Relaxed surfaces of Ca2CoTaO6 (P21/c)

Miller indices refer to the conventional cell with roughly a = 5.3 Å, b = 5.5 Å, c = 9.3 Å, beta = 125.1°. A slab's termination, or an adsorbate's site, needn't be the most stable one. Unless it was free, the lattice is the bulk crystal's, which may come from another functional.

A (10-1) slab (8 Ca, 4 Co, 24 O and 4 Ta atoms), relaxed in r2SCAN:
40
Lattice="5.4124 0 0 0 7.597 0 0 0 25.3444" pbc="T T F"
O 1.775 3.859 7.736
O 1.641 7.486 7.731
O 5.295 1.872 8.249
Ca 2.761 1.775 8.375
Ca 2.82 5.764 8.602
Co 0.147 0.012 8.688
Ta 0.22 3.715 8.75
O 5.292 5.663 8.813
O 3.791 0.184 9.731
O 3.831 3.509 9.773
O 0.981 0.222 10.305
O 1.103 3.491 10.358
O 2.557 5.638 10.926
Ca 5.11 1.882 11.323
Co 2.713 3.784 11.325
Ca 0.137 5.698 11.33
Ta 2.685 7.574 11.332
O 2.776 1.905 11.718
O 4.239 4.07 12.409
O 4.267 7.285 12.458
O 1.561 4.072 12.886
O 1.533 7.287 12.935
O 0.069 1.855 13.626
Ca 2.404 1.878 14.021
Ta 5.391 3.783 14.013
Ca 2.844 5.659 14.014
Co 0.006 7.573 14.019
O 5.263 5.719 14.419
O 3.809 0.269 14.987
O 3.687 3.538 15.039
O 1.125 0.251 15.572
O 1.085 3.576 15.614
O 2.586 5.694 16.532
Ta 2.926 0.045 16.594
Co 2.853 3.748 16.656
Ca 0.114 5.593 16.742
Ca 0.054 1.985 16.97
O 2.589 1.888 17.096
O 4.347 3.871 17.613
O 4.481 7.498 17.608

A (010) slab (8 Ca, 4 Co, 24 O and 4 Ta atoms), relaxed in r2SCAN:
40
Lattice="5.3509 0 0 0.0365 7.5969 0 0 0 25.4656" pbc="T T F"
O 3.745 0.126 7.713
O 3.658 3.709 7.703
Ca 2.801 5.802 8.419
O 0.341 1.886 8.487
Co 5.21 0.022 8.71
Ca 2.651 1.822 8.72
O 5.147 5.711 8.719
Ta 5.182 3.719 8.768
O 1.645 7.365 9.748
O 1.609 4.068 9.754
O 4.364 0.254 10.318
O 4.275 3.486 10.365
Ca 0.132 5.726 11.122
O 2.317 1.937 11.272
Ta 2.67 0.022 11.363
Co 2.672 3.795 11.354
O 3.101 5.667 11.422
Ca 0.009 1.861 11.689
O 1.156 4.085 12.471
O 1.134 7.328 12.514
O 3.813 0.286 12.995
O 3.791 3.529 12.952
Ca 2.703 5.659 13.776
O 0.408 1.869 14.043
Ta 5.364 3.82 14.103
Co 5.365 7.594 14.111
O 5.011 5.735 14.194
Ca 2.79 1.927 14.343
O 1.707 4.053 15.147
O 1.618 7.285 15.1
O 4.266 0.27 15.711
O 4.302 3.566 15.718
O 2.454 1.913 16.747
Ca 5.345 5.621 16.746
Ta 2.525 7.517 16.697
Co 2.553 3.821 16.755
Ca 0.108 2.003 17.046
O 3.035 5.684 16.979
O 1.088 3.925 17.753
O 1.001 7.508 17.763
